Relaxed crystal structures

W2Ru5SiB2 (P4/mbm), relaxed in r2SCAN:
{"group": "P4/mbm", "cell": {"a": 9.207, "c": 2.861}, "sites": [["W", "4g", 0.1788, 0.6788, 0], ["Ru", "2c", 0, 0.5, 0.5], ["Ru", "8j", 0.0637, 0.2099, 0.5], ["Si", "2a", 0, 0, 0], ["B", "4g", 0.3741, 0.8741, 0]]}

W2Os5SiB2 (P4/mbm), relaxed in r2SCAN:
{"group": "P4/mbm", "cell": {"a": 9.297, "c": 2.872}, "sites": [["W", "4g", 0.1799, 0.6799, 0], ["Os", "2c", 0, 0.5, 0.5], ["Os", "8j", 0.0616, 0.2095, 0.5], ["Si", "2a", 0, 0, 0], ["B", "4g", 0.3738, 0.8738, 0]]}

W2Ru5BeB2 (P4/mbm), relaxed in r2SCAN:
{"group": "P4/mbm", "cell": {"a": 9.082, "c": 2.865}, "sites": [["W", "4g", 0.179, 0.679, 0], ["Ru", "2c", 0, 0.5, 0.5], ["Ru", "8j", 0.0633, 0.2089, 0.5], ["Be", "2a", 0, 0, 0], ["B", "4g", 0.3715, 0.8715, 0]]}

W2Ru4PdBeB2 (P4/mbm), no spin, relaxed in r2SCAN:
{"group": "P4/mbm", "cell": {"a": 9.099, "c": 2.878}, "sites": [["W", "4g", 0.1842, 0.6842, 0], ["Pd", "2c", 0, 0.5, 0.5], ["Ru", "8j", 0.0587, 0.2093, 0.5], ["Be", "2a", 0, 0, 0], ["B", "4g", 0.3676, 0.8676, 0]]}

W12Ru24Pd6Be6B12H (Pm), no spin, relaxed in r2SCAN:
{"group": "Pm", "cell": {"a": 9.104, "b": 8.65, "c": 9.119, "beta": 90.1}, "sites": [["H", "1a", 0.1242, 0, 0.7701], ["Ru", "1a", 0.0577, 0, 0.2125], ["Ru", "1a", 0.932, 0, 0.7942], ["Ru", "1a", 0.7896, 0, 0.0623], ["Ru", "1a", 0.2088, 0, 0.9495], ["Ru", "1a", 0.5586, 0, 0.2908], ["Ru", "1a", 0.4442, 0, 0.7092], ["Ru", "1a", 0.2917, 0, 0.4392], ["Ru", "1a", 0.7094, 0, 0.5585], ["Pd", "1a", 0.001, 0, 0.5036], ["Pd", "1a", 0.4997, 0, -0.0002], ["Ru", "2c", 0.0588, 0.3333, 0.2095], ["Ru", "2c", 0.9425, 0.3324, 0.7901], ["Ru", "2c", 0.7907, 0.3334, 0.0599], ["Ru", "2c", 0.2093, 0.3326, 0.9416], ["Ru", "2c", 0.5589, 0.3336, 0.2905], ["Ru", "2c", 0.4437, 0.3341, 0.709], ["Ru", "2c", 0.2917, 0.334, 0.4399], ["Ru", "2c", 0.7091, 0.3339, 0.5585], ["Pd", "2c", 0.0003, 0.3351, 0.4999], ["Pd", "2c", 0.5004, 0.3324, -0.0002], ["W", "2c", 0.1946, 0.1797, 0.6761], ["W", "2c", 0.8149, 0.1644, 0.3187], ["W", "2c", 0.3147, 0.1663, 0.1832], ["W", "2c", 0.6858, 0.1664, 0.8183], ["B", "2c", 0.3674, 0.1661, 0.8671], ["B", "2c", 0.6321, 0.1669, 0.1335], ["B", "2c", 0.1317, 0.1669, 0.369], ["B", "2c", 0.8666, 0.1674, 0.6319], ["Be", "2c", -0.0019, 0.1677, 0.0027], ["Be", "2c", 0.5001, 0.1666, 0.4996], ["W", "1b", 0.1862, 0.5, 0.6844], ["W", "1b", 0.814, 0.5, 0.3179], ["W", "1b", 0.3141, 0.5, 0.1803], ["W", "1b", 0.6891, 0.5, 0.8195], ["B", "1b", 0.3688, 0.5, 0.8684], ["B", "1b", 0.6318, 0.5, 0.1324], ["B", "1b", 0.1331, 0.5, 0.3658], ["B", "1b", 0.8673, 0.5, 0.6335], ["Be", "1b", -0.0004, 0.5, -0.0001], ["Be", "1b", 0.5006, 0.5, 0.4995]]}

W2Ru5GeB2 (P4/mbm), relaxed in r2SCAN:
{"group": "P4/mbm", "cell": {"a": 9.266, "c": 2.88}, "sites": [["W", "4g", 0.1778, 0.6778, 0], ["Ru", "2c", 0, 0.5, 0.5], ["Ru", "8j", 0.0662, 0.2133, 0.5], ["Ge", "2a", 0, 0, 0], ["B", "4g", 0.3749, 0.8749, 0]]}

Ir5Cd2SiB2 (P4/mbm), relaxed in r2SCAN:
{"group": "P4/mbm", "cell": {"a": 9.545, "c": 2.895}, "sites": [["Cd", "4g", 0.1764, 0.6764, 0], ["Ir", "2c", 0, 0.5, 0.5], ["Ir", "8j", 0.0696, 0.2098, 0.5], ["Si", "2a", 0, 0, 0], ["B", "4g", 0.3747, 0.8747, 0]]}

Ir5Cd2GaB2 (P4/mbm), relaxed in r2SCAN:
{"group": "P4/mbm", "cell": {"a": 9.613, "c": 2.916}, "sites": [["Cd", "4g", 0.1774, 0.6774, 0], ["Ir", "2c", 0, 0.5, 0.5], ["Ir", "8j", 0.0693, 0.2164, 0.5], ["Ga", "2a", 0, 0, 0], ["B", "4g", 0.3748, 0.8748, 0]]}

CoIr4Zn2SiB2 (P4/mbm), relaxed in r2SCAN:
{"group": "P4/mbm", "cell": {"a": 9.135, "c": 2.838}, "sites": [["Zn", "4g", 0.1723, 0.6723, 0], ["Co", "2c", 0, 0.5, 0.5], ["Ir", "8j", 0.068, 0.2141, 0.5], ["Si", "2a", 0, 0, 0], ["B", "4g", 0.3863, 0.8863, 0]]}

Rh5Cd2SiB2 (P4/mbm), relaxed in r2SCAN:
{"group": "P4/mbm", "cell": {"a": 9.454, "c": 2.879}, "sites": [["Cd", "4g", 0.1761, 0.6761, 0], ["Rh", "2c", 0, 0.5, 0.5], ["Rh", "8j", 0.0696, 0.2097, 0.5], ["Si", "2a", 0, 0, 0], ["B", "4g", 0.3749, 0.8749, 0]]}

Rh5Cd2SiB2 (P4/mbm), relaxed in LDA:
{"group": "P4/mbm", "cell": {"a": 9.341, "c": 2.843}, "sites": [["Cd", "4g", 0.1762, 0.6762, 0], ["Rh", "2c", 0, 0.5, 0.5], ["Rh", "8j", 0.0694, 0.2097, 0.5], ["Si", "2a", 0, 0, 0], ["B", "4g", 0.3747, 0.8747, 0]]}

Rh5Cd2B2As (P4/mbm), relaxed in LDA:
{"group": "P4/mbm", "cell": {"a": 9.415, "c": 2.887}, "sites": [["Cd", "4g", 0.1754, 0.6754, 0], ["Rh", "2c", 0, 0.5, 0.5], ["Rh", "8j", 0.0718, 0.2156, 0.5], ["As", "2a", 0, 0, 0], ["B", "4g", 0.3758, 0.8758, 0]]}

RhIr4Cd2SiB2 (P4/mbm), relaxed in r2SCAN:
{"group": "P4/mbm", "cell": {"a": 9.513, "c": 2.896}, "sites": [["Cd", "4g", 0.174, 0.674, 0], ["Rh", "2c", 0, 0.5, 0.5], ["Ir", "8j", 0.0702, 0.21, 0.5], ["Si", "2a", 0, 0, 0], ["B", "4g", 0.3741, 0.8741, 0]]}

CoRh4Cd2SiB2 (P4/mbm), relaxed in r2SCAN:
{"group": "P4/mbm", "cell": {"a": 9.322, "c": 2.857}, "sites": [["Cd", "4g", 0.1753, 0.6753, 0], ["Co", "2c", 0, 0.5, 0.5], ["Rh", "8j", 0.0661, 0.2144, 0.5], ["Si", "2a", 0, 0, 0], ["B", "4g", 0.385, 0.885, 0]]}

Rh4IrCd2SiB2 (P4/mbm), relaxed in r2SCAN:
{"group": "P4/mbm", "cell": {"a": 9.485, "c": 2.882}, "sites": [["Cd", "4g", 0.1785, 0.6785, 0], ["Ir", "2c", 0, 0.5, 0.5], ["Rh", "8j", 0.069, 0.2095, 0.5], ["Si", "2a", 0, 0, 0], ["B", "4g", 0.3755, 0.8755, 0]]}

Rh5Cd2SiB2 (Pmmm), relaxed in r2SCAN:
{"group": "Pmmm", "cell": {"a": 2.854, "b": 2.848, "c": 16.194}, "sites": [["Si", "1f", 0.5, 0.5, 0], ["Rh", "2q", 0, 0, 0.087], ["Cd", "2t", 0.5, 0.5, 0.2164], ["Rh", "2q", 0, 0, 0.3489], ["B", "2t", 0.5, 0.5, 0.4002], ["Rh", "1d", 0.5, 0, 0.5]]}

Rh5Cd2SiB2 (Pmc21), relaxed in r2SCAN:
{"group": "Pmc2_1", "cell": {"a": 2.875, "b": 16.057, "c": 5.737}, "sites": [["Si", "2b", 0.5, -0.0007, 0.25], ["Rh", "2a", 0, 0.0874, 0.0005], ["Rh", "2a", 0, 0.0869, 0.4993], ["Cd", "2b", 0.5, 0.2155, 0.2501], ["Cd", "2b", 0.5, 0.2177, 0.7516], ["Rh", "2a", 0, 0.3467, 0.0058], ["Rh", "2a", 0, 0.3484, 0.5115], ["Rh", "2a", 0, 0.4965, 0.2699], ["B", "2b", 0.5, 0.3867, 0.2378], ["B", "2b", 0.5, 0.4435, 0.5439]]}

Rh5Cd2SiB2 (P2/m), no spin, relaxed in r2SCAN:
{"group": "P2/m", "cell": {"a": 5.719, "b": 2.898, "c": 16.008, "beta": 89.08}, "sites": [["Si", "2n", 0.25, 0.5, -0.0004], ["Rh", "2m", -0.0038, 0, 0.0873], ["Rh", "2m", 0.4959, 0, 0.0872], ["Cd", "2n", 0.2386, 0.5, 0.2151], ["Cd", "2n", 0.7424, 0.5, 0.2181], ["Rh", "2m", -0.0133, 0, 0.3506], ["Rh", "2m", 0.4906, 0, 0.3463], ["Rh", "2m", 0.2508, 0, 0.4982], ["B", "2n", 0.2189, 0.5, 0.3857], ["B", "2n", 0.5192, 0.5, 0.4417]]}

Rh5Cd2SiB2 (Pmmm), relaxed in r2SCAN:
{"group": "Pmmm", "cell": {"a": 2.931, "b": 2.896, "c": 15.63}, "sites": [["Si", "1f", 0.5, 0.5, 0], ["Rh", "2q", 0, 0, 0.0884], ["Cd", "2t", 0.5, 0.5, 0.2192], ["Rh", "2q", 0, 0, 0.3456], ["B", "2r", 0, 0.5, 0.4366], ["Rh", "1d", 0.5, 0, 0.5]]}

Rh5Cd2SiB2 (Pmm2), no spin, relaxed in r2SCAN:
{"group": "Pmm2", "cell": {"a": 2.879, "b": 2.849, "c": 16.034}, "sites": [["Si", "1d", 0.5, 0.5, 0], ["Rh", "1a", 0, 0, 0.0874], ["Rh", "1a", 0, 0, 0.9125], ["Cd", "1d", 0.5, 0.5, 0.2175], ["Cd", "1d", 0.5, 0.5, 0.7827], ["Rh", "1a", 0, 0, 0.3521], ["Rh", "1a", 0, 0, 0.6575], ["Rh", "1c", 0.5, 0, 0.5061], ["B", "1d", 0.5, 0.5, 0.4007], ["B", "1b", 0, 0.5, 0.566]]}
